Relaxed structures from a DFT study of Si on Sc's site paired with one Sc vacancy in ScSi (Cmcm)

They can include metastable forms and reference structures, such as a clean host or a free molecule. Learned potentials proposed many of the starting structures, and made any amorphous part.

A periodic cell (Sc46Si49), relaxed in r2SCAN:
95
Lattice="-7.9832 9.8915 0 7.9832 9.8915 0 7.9832 0 -10.9901" pbc="T T T"
Si 4.035 14.047 -10.156
Sc 7.979 1.379 -10.084
Si 7.982 4.145 -10.086
Sc 5.965 6.292 -10.067
Si 2.003 9.099 -10.076
Si 9.974 9.113 -10.078
Si 13.963 9.07 -10.087
Sc 4.005 11.265 -10.05
Sc 7.972 11.259 -10.055
Sc 11.971 11.266 -10.084
Si 7.957 14.027 -10.147
Si 11.957 14.039 -10.087
Sc 6.007 16.152 -10.148
Sc 9.984 16.22 -10.101
Si 5.995 9.046 -10.036
Si 5.982 0.777 -8.261
Sc 5.98 3.558 -8.261
Si 8.034 5.719 -8.285
Sc 0 8.504 -8.262
Sc 11.969 8.492 -8.263
Sc 6 13.431 -8.258
Sc 2.024 13.486 -8.294
Sc 9.951 13.455 -8.278
Si 3.975 15.596 -8.288
Si 7.976 15.621 -8.269
Si 3.984 5.743 -8.25
Sc 3.981 8.505 -8.226
Sc 8.002 8.493 -8.229
Si 5.993 10.641 -8.205
Si 1.992 10.692 -8.247
Si 9.981 10.682 -8.248
Sc 3.992 1.371 -6.429
Si 3.98 4.141 -6.43
Si 7.988 4.152 -6.438
Sc 1.979 6.327 -6.436
Sc 5.994 6.307 -6.436
Si -2.002 9.089 -6.426
Si 1.983 9.105 -6.409
Si 5.994 9.073 -6.397
Si 9.992 9.087 -6.418
Sc -0.005 11.274 -6.432
Sc 3.986 11.266 -6.407
Sc 7.995 11.256 -6.4
Si 4.007 14.038 -6.432
Si 7.985 14.036 -6.425
Sc 2.016 16.204 -6.424
Sc 5.984 16.209 -6.444
Sc 2.009 3.575 -4.582
Sc 5.987 3.584 -4.621
Si -0.01 5.747 -4.602
Si 3.973 5.742 -4.599
Sc -0.009 8.528 -4.583
Sc 3.977 8.517 -4.579
Sc 8 8.516 -4.567
Si -1.995 10.706 -4.572
Si 1.974 10.706 -4.577
Si 5.989 10.681 -4.578
Si 10.002 10.705 -4.566
Sc 1.988 13.467 -4.572
Sc 5.99 13.451 -4.597
Si 0.018 15.634 -4.6
Si 4.006 15.636 -4.603
Sc 4.002 18.419 -4.574
Si -0.015 4.16 -2.761
Sc -1.987 6.31 -2.76
Sc 1.966 6.335 -2.783
Sc 5.981 6.297 -2.751
Si -1.99 9.077 -2.772
Sc 3.988 11.265 -2.754
Si 4.003 14.044 -2.77
Si -0.039 14.09 -2.754
Sc 2.025 16.234 -2.77
Si 4.046 4.212 -2.743
Si 1.978 9.107 -2.738
Si 5.982 9.082 -2.75
Sc -3.951 11.317 -2.707
Sc -0.034 11.306 -2.714
Sc 7.984 11.272 -2.747
Si 2.016 19.008 -2.743
Sc 2.026 13.474 -0.96
Si 0.029 15.668 -0.962
Sc -2.003 3.561 -0.917
Sc 1.971 3.611 -0.938
Si 0.027 5.721 -0.901
Si 3.9 5.763 -0.928
Sc -3.984 8.526 -0.914
Sc 0.005 8.513 -0.91
Sc 3.97 8.508 -0.925
Si -1.992 10.578 -0.886
Si -5.974 10.71 -0.913
Si 1.984 10.704 -0.913
Si 5.982 10.673 -0.921
Si 4.008 15.64 -0.933
Sc 0.015 18.41 -0.924
Si -1.996 12.919 -0.171

A periodic cell (Sc46Si49), relaxed in r2SCAN:
95
Lattice="-7.9832 9.8915 0 7.9832 9.8915 0 7.9832 0 -10.9901" pbc="T T T"
Sc 5.933 16.07 -10.192
Sc 8.003 1.391 -10.088
Si 4.02 4.156 -10.091
Si 8.011 4.177 -10.114
Sc 6.046 6.328 -10.123
Sc 10.001 6.369 -10.084
Si 2.013 9.114 -10.093
Si 6.001 9.103 -10.072
Si 13.988 9.063 -10.068
Sc 4.027 11.328 -10.134
Sc 7.979 11.292 -10.054
Si 7.963 14.052 -10.112
Sc 10.002 16.225 -10.102
Si 9.977 9.152 -10.028
Sc 12 11.285 -10.047
Si 3.836 14.095 -9.981
Sc 6.023 3.565 -8.276
Si 4.02 5.758 -8.278
Si 7.996 5.753 -8.255
Sc 0.016 8.509 -8.263
Sc 4.002 8.529 -8.27
Si 2.017 10.69 -8.255
Si 5.979 10.706 -8.251
Sc 9.981 13.481 -8.278
Si 7.968 15.634 -8.288
Si 6.019 0.78 -8.244
Sc 7.98 8.532 -8.23
Sc 11.986 8.532 -8.242
Si 9.978 10.713 -8.221
Sc 1.966 13.447 -8.219
Sc 5.956 13.468 -8.248
Si 3.992 15.694 -8.235
Si 4.017 4.155 -6.462
Sc 1.99 6.313 -6.479
Si 7.957 14.041 -6.454
Sc 4.019 1.373 -6.427
Si 7.981 4.157 -6.411
Sc 5.982 6.322 -6.421
Si -1.963 9.081 -6.408
Si 2.006 9.077 -6.407
Si 5.966 9.081 -6.396
Si 9.981 9.099 -6.402
Sc 0.019 11.258 -6.409
Sc 3.992 11.258 -6.388
Sc 7.967 11.265 -6.393
Si 3.982 14.044 -6.41
Sc 1.987 16.227 -6.402
Sc 6.004 16.212 -6.4
Sc 1.966 3.556 -4.661
Sc 5.998 3.551 -4.621
Si 0.046 5.686 -4.599
Si 3.923 5.724 -4.619
Sc 7.977 8.502 -4.568
Si 5.976 10.65 -4.56
Si -1.971 10.681 -4.565
Si 2.001 10.691 -4.593
Si 9.995 10.686 -4.578
Sc 5.974 13.434 -4.597
Sc 1.99 13.47 -4.578
Si -0.018 15.627 -4.56
Si 3.993 15.633 -4.591
Sc 4.006 18.413 -4.576
Sc 0.044 8.476 -4.545
Sc 3.952 8.475 -4.528
Si 3.864 4.13 -2.919
Si -0.002 4.114 -2.801
Sc -2 6.301 -2.792
Si -1.968 9.075 -2.752
Sc 7.977 11.252 -2.757
Si 3.995 14.035 -2.759
Sc 5.9 6.164 -2.65
Si 5.97 9.037 -2.731
Si 1.991 9.179 -2.701
Sc -3.944 11.3 -2.723
Sc 0.011 11.265 -2.746
Sc 3.996 11.252 -2.734
Si -0.017 14.045 -2.735
Sc 2.016 16.218 -2.747
Si 2.008 18.995 -2.748
Si 2.236 6.868 -1.932
Sc 2.018 3.635 -0.98
Si 0.111 5.773 -1.03
Si -2.936 13.908 -0.954
Sc -1.974 3.562 -0.946
Si -3.947 5.743 -0.932
Sc -3.965 8.531 -0.925
Sc 0.031 8.532 -0.898
Sc 3.982 8.597 -0.854
Si -5.976 10.706 -0.929
Si -1.958 10.658 -0.92
Si 2.001 10.745 -0.874
Si 5.998 10.674 -0.91
Sc 2.031 13.493 -0.913
Si 0.036 15.625 -0.933
Sc 0.003 18.381 -0.92

A periodic cell (Sc46Si49), relaxed in r2SCAN:
95
Lattice="-7.9832 9.8915 0 7.9832 9.8915 0 7.9832 0 -10.9901" pbc="T T T"
Sc 7.978 1.376 -10.069
Si 3.981 4.135 -10.075
Si 7.977 4.153 -10.065
Sc 5.973 6.316 -10.06
Sc 9.979 6.32 -10.075
Si 1.985 9.094 -10.066
Si 13.981 9.085 -10.063
Si 4.048 14.045 -10.112
Si 7.941 14.159 -10.128
Sc 5.987 16.172 -10.091
Sc 9.973 16.199 -10.086
Si 5.978 9.063 -10.041
Si 9.987 9.069 -10.04
Sc 3.965 11.27 -10.034
Sc 11.993 11.26 -10.049
Sc 6.021 13.421 -8.281
Sc 9.949 13.435 -8.269
Sc 2.001 13.464 -8.253
Si 3.994 15.61 -8.254
Si 5.989 0.788 -8.229
Sc 5.98 3.567 -8.24
Si 3.972 5.73 -8.246
Si 7.981 5.754 -8.239
Sc -0.001 8.516 -8.226
Sc 3.973 8.504 -8.232
Sc 7.981 8.531 -8.225
Sc 11.991 8.492 -8.235
Si 6.039 10.642 -8.248
Si 9.927 10.646 -8.244
Si 1.991 10.685 -8.229
Si 7.987 15.642 -8.217
Sc 3.98 1.367 -6.418
Si 3.968 4.139 -6.416
Si 7.985 4.151 -6.415
Sc 1.985 6.315 -6.414
Sc 5.973 6.327 -6.422
Si -1.995 9.089 -6.399
Si 1.99 9.094 -6.392
Si 5.964 9.094 -6.39
Si 9.998 9.1 -6.393
Sc -0.002 11.273 -6.406
Sc 4.002 11.258 -6.414
Sc 7.981 11.251 -6.365
Si 4.006 14.027 -6.423
Si 7.981 14.019 -6.419
Sc 2.006 16.218 -6.42
Sc 5.991 16.205 -6.412
Sc 1.997 3.574 -4.553
Sc 5.982 3.582 -4.603
Si -0.003 5.745 -4.574
Si 3.967 5.732 -4.576
Sc -0.003 8.521 -4.564
Sc 7.982 8.515 -4.562
Si -2.002 10.702 -4.567
Si 1.996 10.696 -4.569
Si 5.971 10.687 -4.558
Si 9.992 10.695 -4.559
Sc 1.99 13.472 -4.579
Sc 5.984 13.457 -4.567
Si 0.008 15.637 -4.588
Si 3.998 15.631 -4.587
Sc 4.007 18.411 -4.553
Sc 3.972 8.508 -4.55
Sc 5.975 6.295 -2.752
Sc -0.001 11.296 -2.761
Sc 2.005 16.222 -2.756
Si -0.008 4.157 -2.742
Si 4.035 4.173 -2.717
Sc -1.997 6.334 -2.741
Sc 1.981 6.34 -2.727
Si -1.978 9.113 -2.731
Si 1.979 9.116 -2.718
Si 5.978 9.084 -2.736
Sc -3.977 11.285 -2.724
Sc 3.959 11.273 -2.704
Sc 7.979 11.27 -2.736
Si 3.994 14.046 -2.749
Si -0.058 14.081 -2.744
Si 2.002 18.991 -2.733
Si -0.006 15.684 -0.958
Sc -1.998 3.569 -0.909
Sc 1.968 3.581 -0.911
Si -0.014 5.748 -0.908
Si 3.987 5.739 -0.917
Sc -3.987 8.524 -0.891
Sc 3.987 8.502 -0.891
Sc -0.008 8.555 -0.864
Si -5.98 10.701 -0.904
Si -1.976 10.707 -0.852
Si 5.976 10.684 -0.905
Sc 2.003 13.473 -0.944
Si 3.991 15.638 -0.915
Sc 0.002 18.421 -0.922
Si 1.941 10.709 -0.831
Si -0.105 11.932 -0.051

A periodic cell (Sc46Si49), relaxed in r2SCAN:
95
Lattice="-7.9832 9.8915 0 7.9832 9.8915 0 7.9832 0 -10.9901" pbc="T T T"
Sc 7.976 1.369 -10.099
Si 3.998 4.144 -10.086
Si 7.972 4.144 -10.086
Sc 5.985 6.311 -10.073
Sc 9.96 6.329 -10.1
Si 1.996 9.099 -10.103
Si 5.985 9.078 -10.087
Si 9.974 9.099 -10.103
Si 13.968 9.071 -10.105
Sc 3.991 11.272 -10.09
Sc 7.979 11.272 -10.09
Sc 11.978 11.26 -10.099
Si 4.024 14.056 -10.135
Si 7.946 14.056 -10.135
Sc 5.985 16.175 -10.123
Sc 9.994 16.221 -10.1
Si 5.985 0.792 -8.261
Sc 5.985 3.562 -8.264
Sc -0.003 8.508 -8.272
Sc 3.99 8.507 -8.263
Sc 7.981 8.507 -8.263
Sc 11.973 8.508 -8.272
Si 1.994 10.687 -8.267
Si 5.985 10.682 -8.274
Si 9.976 10.687 -8.267
Sc 1.993 13.465 -8.267
Sc 5.985 13.453 -8.271
Sc 9.977 13.465 -8.267
Si 3.978 15.617 -8.287
Si 7.992 15.617 -8.287
Si 3.978 5.725 -8.247
Si 7.992 5.725 -8.247
Sc 5.985 16.203 -6.462
Sc 3.991 1.381 -6.445
Si 4.024 4.165 -6.4
Si 7.945 4.165 -6.4
Sc 1.977 6.329 -6.435
Sc 5.985 6.283 -6.412
Si -1.998 9.078 -6.448
Si 1.991 9.099 -6.432
Si 5.985 9.071 -6.43
Si 9.979 9.099 -6.432
Sc -0.004 11.272 -6.445
Sc 3.995 11.26 -6.436
Sc 7.975 11.26 -6.436
Si 3.999 14.036 -6.449
Si 7.971 14.035 -6.449
Sc 2.01 16.221 -6.434
Sc 1.947 3.577 -4.616
Si -0.024 5.755 -4.615
Si 3.957 5.757 -4.617
Sc -0.013 8.534 -4.613
Sc 3.984 8.504 -4.597
Sc 7.986 8.503 -4.597
Si -1.998 10.709 -4.632
Si 1.998 10.703 -4.608
Si 5.985 10.669 -4.603
Si 9.972 10.703 -4.608
Sc 2.04 13.469 -4.616
Sc 5.985 13.457 -4.607
Si 0.03 15.648 -4.617
Si 4.011 15.646 -4.615
Sc 4 18.426 -4.613
Si -0.011 4.159 -2.773
Si 3.94 4.188 -2.772
Sc 5.985 6.215 -2.772
Sc -1.998 6.337 -2.773
Sc 1.963 6.347 -2.772
Si -1.998 9.125 -2.772
Si 1.985 9.109 -2.772
Si 5.985 9.07 -2.772
Sc -4.01 11.26 -2.772
Sc 0.014 11.261 -2.772
Sc 4 11.268 -2.772
Sc 7.97 11.268 -2.772
Si -1.998 13.034 -2.774
Si 0.047 14.08 -2.772
Si 3.997 14.051 -2.773
Sc 2.024 16.238 -2.772
Si 2.002 19.001 -2.772
Sc -1.998 3.566 -0.938
Sc 1.947 3.577 -0.929
Si -0.025 5.755 -0.931
Si 3.957 5.757 -0.927
Sc -3.983 8.534 -0.932
Sc -0.013 8.534 -0.932
Sc 3.984 8.504 -0.947
Si -5.994 10.703 -0.937
Si -1.998 10.709 -0.913
Si 1.998 10.703 -0.937
Si 5.985 10.67 -0.941
Sc 2.04 13.469 -0.929
Si 0.03 15.648 -0.927
Si 4.012 15.646 -0.931
Sc 0.003 18.395 -0.947

A periodic cell (Sc46Si49), relaxed in r2SCAN:
95
Lattice="-7.9832 9.8915 0 7.9832 9.8915 0 7.9832 0 -10.9901" pbc="T T T"
Si 6.097 12.796 -10.94
Si 4.052 14.017 -10.163
Sc 7.992 1.373 -10.086
Si 8.002 4.15 -10.089
Sc 5.993 6.306 -10.072
Sc 9.99 6.332 -10.102
Si 2.004 9.087 -10.08
Si 9.99 9.094 -10.077
Si 13.992 9.085 -10.086
Sc 3.992 11.253 -10.05
Sc 12.009 11.253 -10.083
Si 7.971 14.017 -10.143
Si 11.975 14.024 -10.09
Sc 6.002 16.17 -10.13
Sc 9.982 16.202 -10.104
Si 6.001 9.044 -10.037
Si 6.002 0.785 -8.253
Sc 5.999 3.564 -8.259
Si 3.993 5.735 -8.261
Si 7.999 5.749 -8.258
Sc 0.008 8.499 -8.254
Sc 11.996 8.494 -8.268
Si 9.942 10.66 -8.278
Sc 9.971 13.44 -8.27
Sc 2.035 13.452 -8.29
Si 4.015 15.61 -8.276
Si 7.972 15.612 -8.264
Sc 3.99 8.503 -8.239
Sc 8.002 8.538 -8.242
Si 6.052 10.643 -8.249
Si 2.001 10.679 -8.245
Sc 5.995 13.429 -8.231
Sc 3.997 1.367 -6.442
Si 3.986 4.138 -6.436
Si 8.006 4.146 -6.436
Sc 1.988 6.314 -6.442
Sc 5.996 6.318 -6.432
Si -1.986 9.088 -6.421
Si 1.997 9.094 -6.408
Si 5.986 9.088 -6.406
Si 10.01 9.101 -6.419
Sc 0.011 11.267 -6.427
Sc 4.004 11.252 -6.415
Sc 7.995 11.252 -6.392
Si 3.998 14.029 -6.424
Si 7.996 14.023 -6.427
Sc 2.022 16.216 -6.444
Sc 5.997 16.204 -6.431
Sc 2.015 3.575 -4.577
Sc 5.997 3.582 -4.63
Si 0.007 5.744 -4.596
Si 3.98 5.733 -4.601
Sc 0.004 8.52 -4.583
Sc 3.988 8.507 -4.574
Sc 8.004 8.506 -4.572
Si -1.986 10.705 -4.576
Si 1.989 10.697 -4.572
Si 5.993 10.682 -4.579
Si 10.01 10.694 -4.579
Sc 1.993 13.466 -4.58
Sc 5.996 13.452 -4.588
Si 0.031 15.631 -4.604
Si 4.004 15.63 -4.602
Sc 4.01 18.409 -4.581
Si 0.005 4.153 -2.765
Si 4.051 4.188 -2.751
Sc -1.988 6.318 -2.769
Sc 1.987 6.341 -2.76
Sc 5.997 6.302 -2.769
Si -1.992 9.083 -2.778
Si 5.996 9.079 -2.755
Sc 7.998 11.266 -2.755
Si 4.004 14.04 -2.765
Sc 2.022 16.222 -2.762
Si 2 9.114 -2.741
Sc -3.954 11.29 -2.727
Sc -0.026 11.303 -2.715
Sc 3.993 11.261 -2.741
Si -0.043 14.083 -2.747
Si 2.022 18.995 -2.749
Si 3.99 5.764 -0.955
Sc 2.03 13.456 -0.96
Si 0.017 15.661 -0.953
Sc -1.983 3.567 -0.925
Sc 1.984 3.574 -0.946
Si -0.004 5.749 -0.931
Sc -3.978 8.527 -0.909
Sc 3.998 8.513 -0.919
Sc 0.007 8.554 -0.903
Si -1.946 10.569 -0.868
Si -5.97 10.699 -0.919
Si 1.946 10.68 -0.882
Si 6 10.681 -0.929
Si 4.01 15.632 -0.928
Sc 0.021 18.408 -0.935

A periodic cell (Sc46Si49), relaxed in r2SCAN:
95
Lattice="-7.9832 9.8915 0 7.9832 9.8915 0 7.9832 0 -10.9901" pbc="T T T"
Sc 5.989 16.062 -10.2
Sc 7.976 1.36 -10.072
Si 4.006 4.141 -10.066
Si 7.972 4.141 -10.066
Sc 5.989 6.308 -10.056
Sc 9.967 6.313 -10.077
Si 13.972 9.044 -10.092
Si 1.99 9.091 -10.077
Si 5.989 9.08 -10.059
Si 9.987 9.091 -10.077
Sc 3.991 11.271 -10.081
Sc 7.986 11.271 -10.08
Sc 11.984 11.252 -10.072
Si 3.961 14.043 -10.103
Si 8.016 14.043 -10.103
Sc 9.994 16.205 -10.077
Si 5.989 10.703 -8.259
Si 3.991 15.622 -8.267
Si 7.986 15.622 -8.267
Si 5.989 0.775 -8.246
Sc 5.989 3.553 -8.235
Si 3.993 5.738 -8.232
Si 7.984 5.738 -8.232
Sc -0.001 8.505 -8.24
Sc 3.99 8.519 -8.242
Sc 7.987 8.519 -8.242
Sc 11.978 8.505 -8.24
Si 1.995 10.682 -8.245
Si 9.982 10.682 -8.245
Sc 1.988 13.456 -8.244
Sc 5.989 13.456 -8.239
Sc 9.989 13.456 -8.244
Sc 3.997 1.381 -6.41
Si 3.987 4.157 -6.397
Si 7.99 4.157 -6.397
Sc 1.996 6.322 -6.404
Sc 5.989 6.322 -6.421
Si -1.995 9.095 -6.411
Si 1.996 9.095 -6.404
Si 5.989 9.082 -6.398
Si 9.982 9.095 -6.404
Sc -0.003 11.273 -6.41
Sc 3.992 11.261 -6.409
Sc 7.986 11.261 -6.409
Si 3.991 14.04 -6.427
Si 7.987 14.04 -6.427
Sc 1.998 16.213 -6.404
Sc 5.989 16.218 -6.423
Sc 1.985 3.565 -4.577
Si -0.011 5.746 -4.596
Si 4.023 5.739 -4.554
Sc -0.007 8.53 -4.576
Sc 3.994 8.514 -4.574
Sc 7.983 8.514 -4.575
Si -1.995 10.729 -4.557
Si 1.989 10.689 -4.571
Si 5.989 10.686 -4.578
Si 9.988 10.689 -4.571
Sc 2.009 13.456 -4.577
Sc 5.989 13.463 -4.604
Si -0.029 15.63 -4.554
Si 4.005 15.638 -4.596
Sc 4.001 18.421 -4.576
Sc 5.989 3.636 -4.532
Si -0.019 4.151 -2.76
Si 3.938 4.168 -2.755
Sc -1.995 6.321 -2.763
Sc 1.947 6.327 -2.761
Si -1.995 9.106 -2.75
Si 5.989 9.11 -2.752
Si 4.013 14.042 -2.76
Si 0.056 14.06 -2.754
Sc 2.046 16.218 -2.761
Si 1.993 9.097 -2.746
Sc -3.98 11.29 -2.717
Sc -0.01 11.29 -2.717
Sc 4.001 11.268 -2.75
Sc 7.976 11.268 -2.75
Si 2.001 18.988 -2.746
Si -1.995 13.979 -1.315
Si 3.96 5.752 -0.962
Si 0.034 15.643 -0.962
Sc -1.995 3.565 -0.911
Sc 1.948 3.572 -0.922
Si -3.971 5.742 -0.912
Si -0.019 5.742 -0.912
Sc -3.984 8.517 -0.913
Sc -0.005 8.517 -0.913
Sc 3.993 8.504 -0.929
Si -1.994 10.639 -0.895
Si -5.992 10.688 -0.916
Si 2.002 10.688 -0.916
Si 5.989 10.672 -0.915
Sc 2.046 13.464 -0.922
Sc 0.001 18.395 -0.929

A periodic cell (Sc46Si49), relaxed in r2SCAN:
95
Lattice="-7.9832 9.8915 0 7.9832 9.8915 0 7.9832 0 -10.9901" pbc="T T T"
Sc 7.984 1.37 -10.092
Sc 9.945 6.333 -10.056
Si 2.009 9.114 -10.087
Si 5.983 9.099 -10.068
Si 9.957 9.114 -10.087
Si 13.966 9.068 -10.096
Sc 3.998 11.282 -10.063
Sc 7.968 11.282 -10.063
Sc 11.964 11.262 -10.092
Si 4.009 14.064 -10.085
Si 7.956 14.064 -10.085
Sc 5.982 16.165 -10.086
Sc 10.003 16.224 -10.056
Si 3.998 4.144 -10.047
Si 7.967 4.144 -10.047
Sc 5.983 6.323 -10.034
Si 5.982 0.753 -8.284
Sc 0.011 8.502 -8.272
Sc 11.954 8.501 -8.272
Sc 5.982 3.545 -8.194
Si 3.995 5.73 -8.204
Si 7.97 5.73 -8.204
Sc 3.989 8.511 -8.229
Sc 7.976 8.511 -8.229
Si 1.995 10.69 -8.245
Si 5.983 10.694 -8.243
Si 9.97 10.69 -8.245
Sc 1.965 13.46 -8.209
Sc 5.982 13.464 -8.224
Sc 10 13.46 -8.209
Si 3.972 15.627 -8.247
Si 7.992 15.627 -8.247
Si -2.001 9.04 -6.463
Sc 4.01 1.369 -6.428
Sc 1.977 6.332 -6.395
Si 1.983 9.102 -6.41
Si 5.983 9.078 -6.398
Si 9.982 9.102 -6.41
Sc -0.028 11.26 -6.428
Sc 3.987 11.264 -6.401
Sc 7.978 11.264 -6.401
Si 3.979 14.038 -6.406
Si 7.986 14.038 -6.406
Sc 2.004 16.224 -6.394
Sc 5.982 16.193 -6.421
Si 4.018 4.144 -6.331
Sc 5.982 6.283 -6.347
Si -0.037 14.035 -6.33
Si 5.982 3.016 -5.15
Si -0.025 5.746 -4.574
Sc -0.013 8.519 -4.585
Sc 3.97 8.514 -4.567
Sc 7.995 8.514 -4.567
Si -2.001 10.554 -4.609
Si 1.969 10.708 -4.578
Si 5.983 10.674 -4.573
Si 9.996 10.708 -4.578
Sc 5.982 13.455 -4.578
Si 4.007 15.637 -4.573
Sc 3.995 18.411 -4.585
Sc 1.958 3.585 -4.542
Si 3.942 5.775 -4.538
Sc 2.024 13.477 -4.541
Si 0.039 15.667 -4.538
Sc -3.926 11.342 -2.795
Sc -0.075 11.342 -2.795
Si -0.022 4.153 -2.733
Si 4.008 4.227 -2.731
Sc -2.001 6.312 -2.734
Sc 5.982 6.25 -2.735
Sc 1.939 6.352 -2.726
Si -2.001 9.074 -2.722
Si 1.964 9.124 -2.749
Si 5.983 9.077 -2.746
Sc 3.987 11.268 -2.743
Sc 7.978 11.268 -2.743
Si 4.004 14.045 -2.733
Si -0.026 14.119 -2.731
Sc 2.043 16.244 -2.725
Si 2.018 19.016 -2.749
Sc -2.001 3.56 -0.897
Sc 1.967 3.592 -0.92
Si -3.973 5.746 -0.888
Si -0.029 5.746 -0.889
Si 3.955 5.741 -0.906
Sc -3.983 8.525 -0.916
Sc -0.018 8.525 -0.916
Sc 3.967 8.508 -0.926
Si -5.957 10.718 -0.931
Si -2.001 10.678 -0.922
Si 1.956 10.718 -0.931
Si 5.983 10.675 -0.921
Sc 2.015 13.484 -0.92
Si 0.027 15.633 -0.906
Sc 0.014 18.399 -0.926

A periodic cell (Sc46Si49), relaxed in r2SCAN:
95
Lattice="-7.9832 9.8915 0 7.9832 9.8915 0 7.9832 0 -10.9901" pbc="T T T"
Sc 7.986 1.391 -10.073
Si 3.996 4.168 -10.054
Si 7.981 4.168 -10.054
Sc 9.957 6.352 -10.068
Si 2.008 9.123 -10.086
Si 5.989 9.105 -10.053
Si 9.969 9.123 -10.086
Si 13.972 9.097 -10.081
Sc 4.032 11.33 -10.122
Sc 7.945 11.33 -10.122
Sc 11.974 11.283 -10.073
Si 4.029 14.121 -10.082
Si 7.948 14.121 -10.082
Sc 10.003 16.243 -10.068
Sc 5.989 6.335 -10.049
Sc 5.989 16.212 -10.046
Sc 4.002 8.544 -8.251
Sc 7.975 8.544 -8.251
Si 2.021 10.713 -8.258
Si 5.989 10.734 -8.26
Si 9.957 10.713 -8.258
Si 5.989 0.814 -8.245
Sc 5.989 3.577 -8.235
Si 3.997 5.763 -8.216
Si 7.981 5.763 -8.216
Sc 0.019 8.534 -8.247
Sc 11.958 8.534 -8.247
Sc 2.005 13.482 -8.247
Sc 5.989 13.493 -8.203
Sc 9.972 13.482 -8.247
Si 3.964 15.654 -8.223
Si 8.013 15.654 -8.223
Sc 3.983 1.389 -6.421
Si 3.987 4.166 -6.388
Si 7.99 4.165 -6.388
Sc 2.024 6.334 -6.368
Sc 5.989 6.332 -6.398
Si -1.995 9.095 -6.435
Si 2.017 9.113 -6.417
Si 5.989 9.1 -6.398
Si 9.96 9.113 -6.417
Sc 0.011 11.28 -6.422
Sc 3.996 11.283 -6.404
Sc 7.981 11.283 -6.404
Si 3.976 14.051 -6.396
Si 8.001 14.051 -6.396
Sc 1.97 16.226 -6.368
Sc 5.989 16.223 -6.398
Si 0.008 5.757 -4.573
Sc 0.013 8.517 -4.606
Sc 4.005 8.517 -4.573
Sc 7.972 8.517 -4.573
Si -1.994 10.667 -4.624
Si 2.006 10.694 -4.579
Si 5.989 10.702 -4.573
Si 9.971 10.694 -4.579
Sc 5.989 13.479 -4.581
Si 3.986 15.648 -4.573
Sc 3.981 18.408 -4.606
Sc 2.025 3.57 -4.526
Sc 5.989 3.579 -4.548
Si 4.06 5.711 -4.513
Sc 1.969 13.462 -4.526
Si -0.067 15.602 -4.513
Sc -1.995 6.317 -2.759
Si -1.994 9.06 -2.799
Si 2.001 9.096 -2.752
Sc -3.983 11.264 -2.777
Sc -0.005 11.264 -2.777
Si 1.993 18.987 -2.752
Si 0.001 4.161 -2.737
Si 4.038 4.155 -2.662
Sc 1.976 6.33 -2.719
Si 5.989 9.132 -2.748
Sc 4 11.284 -2.745
Sc 7.978 11.284 -2.745
Si -0.044 14.046 -2.662
Si 3.993 14.053 -2.737
Sc 2.018 16.221 -2.719
Si -1.994 12.909 -1.611
Si -1.994 10.591 -0.963
Sc -1.995 3.588 -0.898
Sc 1.967 3.591 -0.894
Si -3.971 5.763 -0.9
Si -0.019 5.763 -0.9
Si 4.009 5.776 -0.905
Sc -3.983 8.537 -0.925
Sc -0.006 8.537 -0.925
Sc 3.993 8.521 -0.915
Si -5.979 10.71 -0.926
Si 1.99 10.71 -0.926
Si 5.989 10.7 -0.913
Sc 2.027 13.482 -0.894
Si -0.015 15.667 -0.905
Sc 0.002 18.412 -0.915
